Relaxed point defects in YZnAsO (R-3m)

Each is one defect in a periodic cell, named by the atoms that it adds and removes. Nearby atoms may have rearranged, and its site needn't be the most stable one. Unless it was free, the lattice is the bulk crystal's, which may come from another functional.

Y in place of one O atom (As14O13Y15Zn14, charge -1), loosely relaxed in r2SCAN:
56
Lattice="-9.8728 -3.42 0 -7.8982 6.8401 0 -1.9746 -1.14 -10.2991" pbc="T T T"
O -9.911 -3.386 -9.408
O -15.778 -0.003 -9.398
O -11.821 0.047 -9.407
O -7.876 -0.033 -9.405
O -3.973 0.308 -9.36
O -9.514 3.23 -9.357
O -14.083 3.299 -9.348
Y -11.952 4.57 -9.075
Y -7.959 -2.272 -8.87
Y -11.835 -2.2 -8.889
Y -13.805 1.098 -8.87
Y -9.846 1.09 -8.878
Y -17.682 1.155 -8.879
Y -5.981 1.162 -8.87
As -9.927 5.669 -7.17
As -5.944 -1.158 -6.915
As -11.867 2.295 -6.944
As -13.814 -1.108 -6.825
As -9.872 -1.124 -6.842
As -7.861 2.249 -6.814
As -15.791 2.259 -6.821
Zn -9.912 -3.434 -6.169
Zn -3.976 0.006 -6.179
Zn -9.866 3.398 -6.21
Zn -7.877 -0.018 -5.964
Zn -11.836 0.05 -6.023
Zn -13.815 3.437 -6.037
Zn -5.923 3.413 -5.961
Zn -9.909 5.671 -4.826
Zn -13.77 -1.113 -4.259
Zn -9.865 -1.115 -4.25
Zn -5.961 -1.148 -4.28
Zn -15.802 2.213 -4.259
Zn -11.899 2.309 -4.321
Zn -7.862 2.239 -4.249
As -9.911 -3.441 -3.565
As -3.929 -0.024 -3.576
As -9.874 3.434 -3.598
As -7.9 -0.012 -3.373
As -11.816 0.064 -3.427
As -13.873 3.421 -3.442
As -5.887 3.366 -3.376
Y -9.873 5.679 -2.144
Y -13.804 1.14 -1.362
Y -8.067 -2.299 -1.325
Y -5.814 1.02 -1.332
Y -9.819 1.317 -1.342
Y -11.841 -1.904 -1.21
Y -12.195 4.385 -1.213
Y -7.553 4.372 -1.188
O -6.097 -1.191 -0.815
O -9.844 -0.951 -0.819
O -7.768 2.142 -0.819
O -11.894 2.167 -0.811
O -15.641 2.316 -0.818
O -4.023 2.384 -0.817

Y in place of one O atom (As14O13Y15Zn14, charge -3, atomic moments summing to 1.6 μB), loosely relaxed in r2SCAN:
56
Lattice="-9.8728 -3.42 0 -7.8982 6.8401 0 -1.9746 -1.14 -10.2991" pbc="T T T"
O -9.917 -3.391 -9.393
O -15.783 -0.018 -9.397
O -11.842 0.024 -9.405
O -7.907 -0.02 -9.404
O -3.966 0.306 -9.366
O -9.484 3.236 -9.352
O -14.239 3.226 -9.331
Y -11.9 4.603 -9.049
Y -7.997 -2.255 -8.872
Y -11.842 -2.224 -8.908
Y -13.806 1.085 -8.882
Y -9.879 1.113 -8.908
Y -5.99 1.131 -8.902
Y -17.679 1.166 -8.891
As -9.906 5.681 -7.09
As -5.938 -1.166 -6.966
As -11.87 2.313 -6.999
As -9.894 -1.109 -6.865
As -13.817 -1.12 -6.847
As -7.856 2.247 -6.841
As -15.813 2.265 -6.802
Zn -9.862 3.386 -6.167
Zn -9.907 -3.401 -6.083
Zn -3.984 -0.002 -6.113
Zn -13.822 3.429 -6.052
Zn -7.877 -0.027 -6.008
Zn -11.853 0.078 -6.041
Zn -5.918 3.412 -5.97
Zn -9.89 5.675 -4.708
Zn -13.736 -1.141 -4.27
Zn -5.931 -1.149 -4.323
Zn -7.85 2.22 -4.266
Zn -11.857 2.362 -4.347
Zn -9.869 -1.139 -4.249
Zn -15.837 2.236 -4.237
As -9.829 3.411 -3.589
As -9.917 -3.424 -3.491
As -3.936 -0.018 -3.541
As -11.804 0.11 -3.485
As -13.857 3.42 -3.477
As -7.88 -0.031 -3.425
As -5.851 3.354 -3.423
Y -9.904 5.634 -1.998
Y -13.785 1.108 -1.358
Y -8.077 -2.304 -1.337
Y -5.825 1.024 -1.339
Y -9.842 1.331 -1.344
Y -11.829 -1.793 -1.249
Y -7.42 4.325 -1.215
Y -12.256 4.386 -1.172
O -6.147 -1.173 -0.821
O -9.773 -0.933 -0.828
O -7.792 2.087 -0.837
O -11.907 2.171 -0.821
O -15.57 2.366 -0.825
O -4.066 2.359 -0.832

Y in place of one O atom (As14O13Y15Zn14, charge +2, atomic moments summing to 1.9 μB), loosely relaxed in r2SCAN:
56
Lattice="-9.8728 -3.42 0 -7.8982 6.8401 0 -1.9746 -1.14 -10.2991" pbc="T T T"
O -9.933 -3.413 -9.418
O -15.782 -0.003 -9.402
O -7.86 -0.05 -9.411
O -11.821 0.074 -9.411
O -3.969 0.138 -9.425
O -9.73 3.329 -9.425
O -13.943 3.376 -9.412
Y -11.902 4.559 -9.024
Y -11.832 -2.211 -8.872
Y -17.717 1.143 -8.872
Y -13.816 1.105 -8.855
Y -9.841 1.104 -8.85
Y -5.967 1.152 -8.855
Y -7.955 -2.278 -8.846
As -9.913 5.677 -7.105
As -5.934 -1.154 -6.881
As -11.864 2.312 -6.905
As -13.806 -1.134 -6.849
As -9.87 -1.129 -6.829
As -15.794 2.265 -6.84
As -7.882 2.262 -6.832
Zn -9.893 -3.425 -6.164
Zn -3.973 0 -6.153
Zn -9.864 3.404 -6.17
Zn -11.836 0.048 -6.055
Zn -7.885 -0.002 -5.972
Zn -13.828 3.435 -6.038
Zn -5.911 3.407 -6.03
Zn -9.9 5.674 -4.774
Zn -13.743 -1.122 -4.303
Zn -9.856 -1.105 -4.258
Zn -5.972 -1.145 -4.276
Zn -15.811 2.207 -4.292
Zn -7.855 2.249 -4.262
Zn -11.907 2.324 -4.32
As -9.919 -3.446 -3.502
As -3.921 -0.029 -3.491
As -9.872 3.441 -3.504
As -7.903 0.004 -3.375
As -11.816 0.08 -3.449
As -13.903 3.413 -3.44
As -5.855 3.353 -3.425
Y -9.866 5.683 -2.111
Y -13.806 1.135 -1.362
Y -8.04 -2.278 -1.333
Y -11.846 -1.769 -1.277
Y -5.861 1.023 -1.336
Y -9.801 1.272 -1.342
Y -12.295 4.314 -1.273
Y -7.451 4.312 -1.273
O -6.091 -1.199 -0.796
O -9.846 -0.951 -0.807
O -11.883 2.184 -0.802
O -7.765 2.165 -0.801
O -15.662 2.294 -0.812
O -4.02 2.366 -0.81

Y in place of one O atom (As14O13Y15Zn14, charge +4, atomic moments summing to 0.8 μB), loosely relaxed in r2SCAN:
56
Lattice="-9.8728 -3.42 0 -7.8982 6.8401 0 -1.9746 -1.14 -10.2991" pbc="T T T"
O -13.346 3.97 -10.021
O -10.198 3.954 -9.949
O -3.89 -0.268 -9.742
O -9.971 -3.456 -9.457
O -15.8 -0.077 -9.402
O -7.89 -0.114 -9.414
O -11.832 -0.021 -9.405
Y -17.794 1.177 -8.968
Y -11.86 -2.353 -8.942
Y -7.978 -2.281 -8.897
Y -6.012 1.091 -8.904
Y -13.825 0.892 -8.827
Y -9.878 0.924 -8.816
Y -11.853 4.665 -8.439
As -15.803 2.22 -7
As -13.82 -1.3 -6.923
As -11.826 2.248 -6.906
As -7.989 2.279 -6.932
As -9.87 -1.224 -6.84
As -5.994 -1.115 -6.781
As -9.81 5.717 -6.787
Zn -5.92 3.33 -6.216
Zn -11.868 -0.047 -6.128
Zn -13.871 3.379 -6.147
Zn -9.79 -3.451 -5.97
Zn -7.978 0.042 -5.967
Zn -9.873 3.437 -5.979
Zn -3.96 -0.086 -5.905
Zn -15.889 2.181 -4.367
Zn -13.662 -1.222 -4.32
Zn -7.95 2.31 -4.265
Zn -11.841 2.464 -4.325
Zn -9.854 5.711 -4.313
Zn -9.858 -1.157 -4.198
Zn -5.931 -1.081 -4.2
As -11.808 0.194 -3.609
As -5.8 3.294 -3.639
As -13.973 3.394 -3.585
As -7.92 0.053 -3.403
As -9.912 -3.46 -3.286
As -3.859 -0.032 -3.235
As -9.862 3.541 -3.216
Y -7.342 4.232 -1.571
Y -12.363 4.266 -1.555
Y -11.874 -1.56 -1.513
Y -8.021 -2.271 -1.394
Y -5.887 1.007 -1.357
Y -13.793 1.134 -1.369
Y -9.8 1.26 -1.339
Y -9.797 5.814 -1.106
O -15.634 2.23 -0.873
O -6.089 -1.258 -0.818
O -9.835 -0.963 -0.85
O -11.911 2.238 -0.757
O -7.755 2.227 -0.75
O -4.071 2.361 -0.83

Y in place of one O atom (As14O13Y15Zn14, charge -2, atomic moments summing to 0.8 μB), loosely relaxed in r2SCAN:
56
Lattice="-9.8728 -3.42 0 -7.8982 6.8401 0 -1.9746 -1.14 -10.2991" pbc="T T T"
O -9.922 -3.371 -9.404
O -15.787 -0.001 -9.397
O -11.845 0.039 -9.409
O -7.882 -0.026 -9.405
O -9.47 3.207 -9.374
O -3.988 0.334 -9.346
O -14.119 3.292 -9.345
Y -11.97 4.588 -9.048
Y -7.976 -2.267 -8.881
Y -11.847 -2.204 -8.887
Y -13.816 1.099 -8.875
Y -9.864 1.099 -8.897
Y -17.702 1.166 -8.896
Y -6.003 1.17 -8.87
As -9.934 5.672 -7.131
As -11.866 2.301 -6.966
As -5.959 -1.158 -6.942
As -9.891 -1.109 -6.863
As -13.82 -1.108 -6.841
As -15.81 2.264 -6.827
As -7.884 2.259 -6.8
Zn -9.919 -3.412 -6.151
Zn -3.994 0.007 -6.146
Zn -9.886 3.404 -6.147
Zn -7.892 -0.018 -5.976
Zn -11.851 0.063 -6.026
Zn -13.82 3.428 -6.046
Zn -5.928 3.415 -5.972
Zn -9.901 5.675 -4.767
Zn -5.95 -1.16 -4.322
Zn -13.735 -1.147 -4.277
Zn -9.867 -1.131 -4.258
Zn -15.791 2.215 -4.254
Zn -11.847 2.332 -4.326
Zn -7.86 2.227 -4.223
As -9.888 -3.442 -3.559
As -3.936 -0.04 -3.571
As -13.842 3.416 -3.469
As -9.842 3.437 -3.539
As -7.884 -0.037 -3.396
As -11.805 0.07 -3.437
As -5.842 3.344 -3.419
Y -9.861 5.705 -2.068
Y -13.82 1.135 -1.364
Y -8.078 -2.291 -1.332
Y -5.805 1.021 -1.333
Y -9.83 1.314 -1.348
Y -11.845 -1.9 -1.197
Y -7.442 4.3 -1.231
Y -12.194 4.384 -1.212
O -6.108 -1.187 -0.824
O -9.853 -0.941 -0.82
O -7.789 2.081 -0.832
O -11.916 2.168 -0.814
O -15.598 2.372 -0.832
O -4.015 2.382 -0.817

Y in place of one O atom (As14O13Y15Zn14, charge -4, atomic moments summing to 2.5 μB), loosely relaxed in r2SCAN:
56
Lattice="-9.8728 -3.42 0 -7.8982 6.8401 0 -1.9746 -1.14 -10.2991" pbc="T T T"
O -9.896 -3.392 -9.39
O -15.773 -0.002 -9.399
O -11.83 -0.003 -9.404
O -7.902 0.007 -9.399
O -14.285 3.19 -9.36
O -9.354 3.166 -9.359
O -3.963 0.334 -9.345
Y -11.933 4.681 -9.015
Y -11.819 -2.24 -8.909
Y -7.973 -2.242 -8.906
Y -13.784 1.092 -8.909
Y -9.878 1.105 -8.913
Y -17.664 1.179 -8.902
Y -5.995 1.151 -8.906
As -9.891 5.677 -7.052
As -5.945 -1.148 -6.967
As -11.849 2.341 -7.017
As -13.803 -1.111 -6.86
As -9.884 -1.112 -6.882
As -15.819 2.266 -6.816
As -7.845 2.259 -6.82
Zn -3.978 0.004 -6.107
Zn -11.839 0.097 -6.078
Zn -13.826 3.427 -6.1
Zn -9.846 3.39 -6.105
Zn -9.901 -3.39 -6.036
Zn -7.885 -0.017 -5.997
Zn -5.893 3.415 -5.97
Zn -9.892 5.675 -4.642
Zn -11.852 2.364 -4.355
Zn -13.746 -1.164 -4.283
Zn -9.88 -1.158 -4.26
Zn -5.948 -1.159 -4.319
Zn -15.879 2.206 -4.265
Zn -7.867 2.24 -4.256
As -9.926 -3.432 -3.461
As -3.961 -0.033 -3.536
As -11.816 0.095 -3.512
As -13.897 3.389 -3.537
As -9.848 3.425 -3.521
As -7.902 -0.034 -3.44
As -5.851 3.346 -3.422
Y -9.924 5.686 -1.894
Y -13.79 1.143 -1.362
Y -8.064 -2.325 -1.335
Y -5.796 1.026 -1.339
Y -9.824 1.31 -1.347
Y -11.826 -1.75 -1.232
Y -12.369 4.297 -1.228
Y -7.422 4.295 -1.207
O -6.198 -1.113 -0.842
O -9.752 -0.937 -0.829
O -11.865 2.115 -0.842
O -7.781 2.067 -0.844
O -15.597 2.342 -0.843
O -4.063 2.399 -0.833

Y in place of one As atom (As13O14Y15Zn14, charge +2), loosely relaxed in r2SCAN:
56
Lattice="-9.8728 -3.42 0 -7.8982 6.8401 0 -1.9746 -1.14 -10.2991" pbc="T T T"
O -14.138 3.234 -9.607
O -9.863 -3.387 -9.545
O -15.731 -0.058 -9.474
O -11.776 0.089 -9.471
O -7.855 0.015 -9.418
O -3.61 -0.234 -9.309
O -9.912 3.98 -9.319
Y -12.357 4.287 -9.211
Y -7.992 -2.276 -8.971
Y -11.689 -2.095 -9.003
Y -13.841 1.043 -8.955
Y -17.54 1.204 -9.011
Y -5.902 1.145 -8.86
Y -9.799 1.115 -8.827
Y -10.506 5.367 -7.602
As -13.65 -1.191 -6.891
As -9.787 -1.162 -6.859
As -5.729 -1.091 -6.904
As -15.765 2.274 -6.876
As -7.895 2.425 -6.893
As -11.724 2.467 -6.928
Zn -10.203 -3.656 -6.455
Zn -7.827 0.066 -6.05
Zn -13.821 3.446 -6.064
Zn -15.675 -0.024 -6.031
Zn -11.729 0.102 -6.033
Zn -3.973 0.15 -5.672
Zn -9.772 3.365 -5.684
Zn -9.927 5.691 -4.563
Zn -9.851 -1.251 -4.273
Zn -15.926 2.297 -4.332
Zn -13.806 -1.092 -4.174
Zn -5.917 -1.124 -4.182
Zn -11.831 2.283 -4.193
Zn -7.876 2.287 -4.179
As -11.787 -0.002 -3.471
As -7.913 0.013 -3.472
As -13.878 3.388 -3.508
As -9.967 -3.471 -3.414
As -5.915 3.445 -3.421
As -3.933 0.026 -3.29
As -9.855 3.468 -3.295
Y -12.018 4.484 -1.576
Y -7.923 -2.264 -1.491
Y -13.757 1.064 -1.438
Y -9.84 1.21 -1.421
Y -5.907 1.187 -1.356
Y -1.879 1.1 -1.341
Y -7.863 4.681 -1.32
O -10.049 5.611 -0.961
O -9.849 -1.057 -0.888
O -6.008 -1.072 -0.9
O -11.834 2.179 -0.89
O -15.687 2.257 -0.892
O -3.81 2.207 -0.753
O -7.816 2.449 -0.726

Y in place of one As atom (As13O14Y15Zn14, charge +4), relaxed in r2SCAN:
56
Lattice="-9.8728 -3.42 0 -7.8982 6.8401 0 -1.9746 -1.14 -10.2991" pbc="T T T"
O -9.884 3.311 -9.554
O -15.773 -0.026 -9.506
O -11.926 0.016 -9.508
O -7.861 0.019 -9.479
O -4.058 0.021 -9.516
O -13.724 3.504 -9.481
Y -7.957 4.346 -9.065
Y -12.082 -2.235 -9.029
Y -9.91 1.088 -8.997
Y -13.827 1.161 -8.978
Y -5.952 1.182 -8.986
Y -11.707 4.612 -9.006
Y -7.642 -2.153 -8.902
O -11.179 -4.18 -8.472
As -9.855 -1.18 -7.016
As -15.803 2.213 -7
As -11.746 2.266 -6.938
As -8.066 2.538 -6.861
As -13.739 -1.414 -6.792
As -5.896 -1.036 -6.831
Y -10.547 -3.816 -6.45
Zn -13.696 3.347 -6.176
Zn -7.929 0.288 -6.106
Zn -11.892 -0.021 -6.037
Zn -5.877 3.259 -6.045
Zn -3.738 -0.384 -5.896
Zn -10.122 3.764 -5.93
Zn -7.98 -2.315 -5.624
Zn -10.03 -1.164 -4.303
Zn -15.875 2.16 -4.317
Zn -11.88 2.214 -4.336
Zn -3.994 2.195 -4.25
Zn -7.986 2.351 -4.285
Zn -5.946 -1.095 -4.193
Zn -10.095 5.559 -4.119
As -9.999 -3.489 -3.616
As -8.01 -0.001 -3.56
As -13.89 3.394 -3.579
As -11.923 -0.018 -3.443
As -5.962 3.367 -3.45
As -4.039 -0.019 -3.28
As -9.974 3.335 -3.348
Y -7.968 -2.314 -1.663
Y -7.95 4.522 -1.476
Y -13.829 1.144 -1.444
Y -9.91 1.127 -1.431
Y -5.979 1.149 -1.402
Y -2.041 1.12 -1.444
Y -11.86 4.531 -1.389
O -9.814 -1.223 -0.891
O -7.926 2.2 -0.911
O -11.908 2.305 -0.881
O -4.005 2.301 -0.906
O -15.821 2.375 -0.92
O -9.817 5.712 -0.888
O -6.196 -1.316 -0.703

Y in place of one As atom (As13O14Y15Zn14, charge -2, atomic moments summing to 1.2 μB), loosely relaxed in r2SCAN:
56
Lattice="-9.8728 -3.42 0 -7.8982 6.8401 0 -1.9746 -1.14 -10.2991" pbc="T T T"
O -11.853 0.52 -9.632
O -9.877 3.35 -9.531
O -15.83 -0.06 -9.444
O -7.797 0.02 -9.418
O -13.897 3.41 -9.442
O -10.215 -3.627 -9.316
Y -11.864 -1.58 -9.263
O -3.555 -0.195 -9.304
Y -17.766 0.957 -8.955
Y -9.776 1.129 -8.989
Y -13.912 1.164 -8.963
Y -8.005 -2.238 -8.866
Y -5.832 1.15 -8.878
Y -11.893 4.397 -8.913
Y -11.805 -3.633 -7.591
As -13.684 -1.427 -6.874
As -6.064 -1.197 -6.903
As -15.77 2.11 -6.855
As -11.743 2.275 -6.854
As -9.99 -1.391 -6.827
As -8.003 2.253 -6.848
Zn -9.858 4.111 -6.536
Zn -11.882 0.004 -6.066
Zn -5.861 3.186 -6.093
Zn -13.816 3.334 -6.079
Zn -8.041 -0.06 -6.044
Zn -3.97 -0.67 -5.837
Zn -17.721 2.959 -5.714
Zn -9.85 5.777 -4.447
Zn -3.923 2.208 -4.3
Zn -11.767 2.341 -4.34
Zn -7.975 2.353 -4.316
Zn -9.889 -1.192 -4.228
Zn -5.981 -1.102 -4.215
Zn -15.737 2.25 -4.145
As -11.85 0.025 -3.457
As -7.934 0.055 -3.451
As -5.898 3.368 -3.466
As -13.794 3.447 -3.449
As -9.875 3.551 -3.427
As -3.954 0.007 -3.318
As -9.815 -3.395 -3.232
Y -9.88 1.359 -1.585
Y -13.762 1.075 -1.389
Y -11.881 4.591 -1.378
Y -7.898 4.564 -1.425
Y -7.944 -2.271 -1.281
Y -5.918 1.095 -1.349
Y -1.894 1.148 -1.279
O -9.847 -1.02 -1.01
O -15.728 2.209 -0.865
O -7.764 2.323 -0.938
O -11.98 2.365 -0.916
O -5.989 -1.21 -0.78
O -3.886 2.167 -0.796
O -9.916 5.678 -0.817

Y in place of one As atom (As13O14Y15Zn14, charge -4), loosely relaxed in r2SCAN:
56
Lattice="-9.8728 -3.42 0 -7.8982 6.8401 0 -1.9746 -1.14 -10.2991" pbc="T T T"
O -11.87 0.157 -9.566
O -14.076 3.451 -9.452
O -10.031 -3.419 -9.392
O -15.611 -0.102 -9.417
O -7.852 -0.026 -9.41
O -3.836 0.091 -9.441
O -9.858 4.497 -9.272
Y -11.884 -1.879 -9.216
Y -13.692 1.289 -8.956
Y -8.055 -2.267 -8.89
Y -9.896 1.035 -8.872
Y -5.864 1.1 -8.877
Y -12.121 4.477 -8.906
Y -17.474 1.077 -8.837
Y -1.933 -0.7 -7.585
As -10.13 -1.526 -6.868
As -6.212 -1.233 -6.866
As -7.963 2.17 -6.881
As -13.628 -1.608 -6.845
As -15.502 1.979 -6.78
As -11.619 2.326 -6.848
Zn -8.225 -0.167 -6.094
Zn -11.942 0.003 -6.111
Zn -5.769 3.027 -6.092
Zn -9.622 3.91 -6.113
Zn -4.01 -0.787 -5.966
Zn -17.67 2.598 -5.956
Zn -13.679 3.346 -6.025
Zn -9.866 5.879 -4.51
Zn -13.795 -1.212 -4.303
Zn -6.026 -1.053 -4.251
Zn -11.711 2.371 -4.285
Zn -7.955 2.36 -4.282
Zn -9.965 -1.283 -4.249
Zn -15.742 2.257 -4.152
As -11.85 0.052 -3.469
As -8.016 0.055 -3.493
As -5.906 3.376 -3.444
As -13.779 3.476 -3.429
As -9.819 3.615 -3.358
As -3.998 -0.003 -3.34
As -9.827 -3.474 -3.208
Y -9.83 1.479 -1.48
Y -13.781 1.104 -1.372
Y -1.962 1.174 -1.392
Y -11.812 4.562 -1.382
Y -7.939 -2.303 -1.331
Y -5.906 1.144 -1.338
Y -8.044 4.721 -1.063
O -9.863 -1.005 -1.017
O -11.932 2.276 -0.909
O -6.083 -1.106 -0.823
O -15.603 2.244 -0.769
O -7.724 2.337 -0.785
O -3.919 2.258 -0.813
O -10.089 5.894 -0.826

Y in place of one As atom (As13O14Y15Zn14, charge +1, atomic moments summing to 0.6 μB), loosely relaxed in r2SCAN:
56
Lattice="-9.8728 -3.42 0 -7.8982 6.8401 0 -1.9746 -1.14 -10.2991" pbc="T T T"
O -9.828 -3.376 -9.558
O -14.197 3.233 -9.631
O -15.725 -0.063 -9.47
O -11.772 0.029 -9.471
O -7.863 0.045 -9.419
O -3.549 -0.257 -9.285
O -9.864 3.932 -9.28
Y -12.366 4.186 -9.239
Y -7.981 -2.231 -8.988
Y -11.675 -2.136 -8.994
Y -13.802 1.056 -8.976
Y -17.529 1.219 -9.012
Y -5.922 1.139 -8.86
Y -9.89 1.202 -8.865
Y -10.536 5.315 -7.585
As -13.65 -1.176 -6.883
As -9.794 -1.159 -6.857
As -5.715 -1.089 -6.894
As -15.76 2.292 -6.871
As -7.907 2.438 -6.878
As -11.72 2.484 -6.857
Zn -10.226 -3.66 -6.522
Zn -7.826 0.064 -6.055
Zn -15.681 -0.006 -6.037
Zn -11.724 0.1 -6.03
Zn -13.822 3.46 -6.046
Zn -3.945 0.154 -5.681
Zn -9.762 3.363 -5.652
Zn -9.912 5.707 -4.574
Zn -9.86 -1.261 -4.284
Zn -15.94 2.305 -4.339
Zn -13.812 -1.091 -4.186
Zn -5.91 -1.121 -4.202
Zn -11.821 2.294 -4.192
Zn -7.863 2.288 -4.185
As -11.79 -0.006 -3.459
As -7.92 0.004 -3.471
As -13.889 3.386 -3.494
As -9.975 -3.48 -3.399
As -5.919 3.463 -3.418
As -3.924 0.027 -3.292
As -9.837 3.493 -3.273
Y -12.029 4.482 -1.59
Y -7.921 -2.261 -1.49
Y -13.762 1.063 -1.427
Y -9.837 1.217 -1.405
Y -5.897 1.191 -1.352
Y -1.877 1.093 -1.314
Y -7.896 4.658 -1.294
O -10.07 5.65 -0.977
O -9.85 -1.067 -0.889
O -6.011 -1.047 -0.922
O -11.85 2.16 -0.906
O -15.695 2.254 -0.891
O -7.785 2.417 -0.769
O -3.801 2.213 -0.747

Y in place of one As atom (As13O14Y15Zn14, charge +3, atomic moments summing to 0.6 μB), loosely relaxed in r2SCAN:
56
Lattice="-9.8728 -3.42 0 -7.8982 6.8401 0 -1.9746 -1.14 -10.2991" pbc="T T T"
O -15.775 -0.042 -9.51
O -11.944 0.036 -9.523
O -7.863 0.013 -9.475
O -4.057 0.009 -9.507
O -9.89 3.329 -9.539
O -13.745 3.494 -9.475
Y -12.083 -2.224 -9.025
Y -9.918 1.093 -8.986
Y -13.835 1.16 -8.979
Y -5.953 1.174 -8.978
Y -7.954 4.354 -9.037
Y -11.731 4.596 -8.995
Y -7.662 -2.16 -8.89
O -11.125 -4.136 -8.486
As -9.901 -1.129 -7.074
As -15.79 2.186 -7.007
As -11.721 2.291 -6.931
As -8.071 2.514 -6.851
As -13.741 -1.397 -6.803
As -5.893 -1.074 -6.837
Y -10.5 -3.762 -6.439
Zn -13.705 3.317 -6.223
Zn -11.891 0.004 -6.056
Zn -7.95 0.246 -6.14
Zn -5.875 3.255 -6.085
Zn -3.71 -0.399 -5.921
Zn -10.088 3.825 -5.943
Zn -7.981 -2.33 -5.607
Zn -9.997 -1.189 -4.308
Zn -15.886 2.163 -4.331
Zn -11.879 2.217 -4.34
Zn -3.993 2.197 -4.255
Zn -7.99 2.352 -4.302
Zn -5.956 -1.107 -4.198
Zn -10.079 5.568 -4.089
As -8.004 0.009 -3.55
As -13.892 3.385 -3.58
As -10.004 -3.504 -3.542
As -11.907 -0.03 -3.455
As -5.963 3.369 -3.455
As -4.049 -0.024 -3.28
As -9.976 3.342 -3.334
Y -7.964 -2.316 -1.652
Y -7.949 4.52 -1.458
Y -13.838 1.138 -1.443
Y -9.914 1.127 -1.436
Y -5.98 1.144 -1.4
Y -2.039 1.115 -1.435
Y -11.88 4.532 -1.385
O -9.808 -1.22 -0.886
O -7.927 2.2 -0.9
O -11.927 2.302 -0.887
O -4 2.29 -0.902
O -15.816 2.378 -0.906
O -9.839 5.701 -0.873
O -6.189 -1.31 -0.707

Y in place of one As atom (As13O14Y15Zn14, charge -1, atomic moments summing to 0.6 μB), loosely relaxed in r2SCAN:
56
Lattice="-9.8728 -3.42 0 -7.8982 6.8401 0 -1.9746 -1.14 -10.2991" pbc="T T T"
O -11.883 0.436 -9.639
O -13.909 3.411 -9.454
O -9.865 3.356 -9.536
O -15.755 -0.079 -9.443
O -7.82 0.033 -9.435
O -10.223 -3.624 -9.33
O -3.552 -0.183 -9.32
Y -11.772 -1.613 -9.239
Y -17.733 0.952 -8.954
Y -9.793 1.156 -8.984
Y -8.009 -2.233 -8.868
Y -13.895 1.233 -8.927
Y -11.893 4.408 -8.912
Y -5.9 1.114 -8.844
Y -11.793 -3.634 -7.569
As -13.681 -1.42 -6.922
As -6.062 -1.215 -6.9
As -7.999 2.243 -6.853
As -11.751 2.273 -6.878
As -9.986 -1.393 -6.811
As -15.783 2.111 -6.843
Zn -9.855 4.086 -6.54
Zn -11.884 0.002 -6.061
Zn -5.859 3.183 -6.095
Zn -13.814 3.327 -6.067
Zn -8.034 -0.07 -6.038
Zn -3.995 -0.589 -5.841
Zn -17.715 2.993 -5.692
Zn -9.862 5.78 -4.48
Zn -13.801 -1.201 -4.317
Zn -11.761 2.341 -4.349
Zn -7.979 2.348 -4.318
Zn -9.897 -1.191 -4.203
Zn -5.977 -1.107 -4.204
Zn -15.743 2.247 -4.134
As -11.861 0.031 -3.477
As -7.932 0.049 -3.451
As -5.903 3.362 -3.463
As -13.792 3.443 -3.448
As -9.876 3.565 -3.449
As -3.954 0.021 -3.318
As -9.816 -3.398 -3.214
Y -9.861 1.365 -1.612
Y -13.777 1.097 -1.401
Y -5.928 1.09 -1.36
Y -11.886 4.57 -1.397
Y -7.898 4.558 -1.432
Y -7.942 -2.277 -1.292
Y -1.912 1.081 -1.297
O -9.935 -0.932 -0.987
O -15.704 2.212 -0.859
O -11.946 2.313 -0.895
O -7.791 2.306 -0.934
O -6.006 -1.203 -0.785
O -3.801 2.203 -0.754
O -9.925 5.659 -0.819

Y in place of one As atom (As13O14Y15Zn14, charge -3, atomic moments summing to 0.7 μB), loosely relaxed in r2SCAN:
56
Lattice="-9.8728 -3.42 0 -7.8982 6.8401 0 -1.9746 -1.14 -10.2991" pbc="T T T"
O -11.894 0.399 -9.55
O -10.091 -3.513 -9.397
O -15.664 -0.105 -9.424
O -3.884 -0.079 -9.392
O -7.737 -0.032 -9.396
O -13.958 3.369 -9.44
O -9.892 4.346 -9.307
Y -11.722 -1.729 -9.245
Y -8.084 -2.274 -8.925
Y -9.762 0.874 -8.874
Y -17.534 1.044 -8.885
Y -5.832 1.081 -8.878
Y -13.844 1.189 -8.906
Y -12.122 4.523 -8.863
Y -1.936 -0.585 -7.649
As -13.612 -1.542 -6.926
As -7.973 2.199 -6.886
As -11.667 2.267 -6.914
As -10.051 -1.493 -6.824
As -6.152 -1.256 -6.839
As -15.655 2.048 -6.787
Zn -9.78 3.951 -6.238
Zn -8.134 -0.123 -6.074
Zn -11.907 -0.007 -6.1
Zn -5.783 3.074 -6.097
Zn -13.726 3.292 -6.034
Zn -3.985 -0.677 -5.9
Zn -17.751 2.744 -5.815
Zn -9.881 5.836 -4.437
Zn -13.776 -1.203 -4.338
Zn -11.712 2.376 -4.336
Zn -7.967 2.375 -4.329
Zn -9.931 -1.223 -4.242
Zn -5.998 -1.096 -4.208
Zn -15.773 2.225 -4.124
As -11.847 0.061 -3.507
As -7.968 0.075 -3.455
As -5.9 3.337 -3.464
As -13.799 3.433 -3.451
As -9.825 3.571 -3.373
As -3.999 0.026 -3.32
As -9.811 -3.401 -3.201
Y -9.781 1.337 -1.485
Y -13.764 1.084 -1.392
Y -11.902 4.538 -1.402
Y -7.964 -2.085 -1.336
Y -5.993 1.112 -1.308
Y -2.009 1.1 -1.345
Y -7.89 4.793 -1.157
O -10.07 -1.006 -1.015
O -11.902 2.288 -0.888
O -5.921 -1.225 -0.849
O -15.632 2.157 -0.798
O -3.889 2.26 -0.812
O -10.02 5.656 -0.789
O -7.711 2.627 -0.683
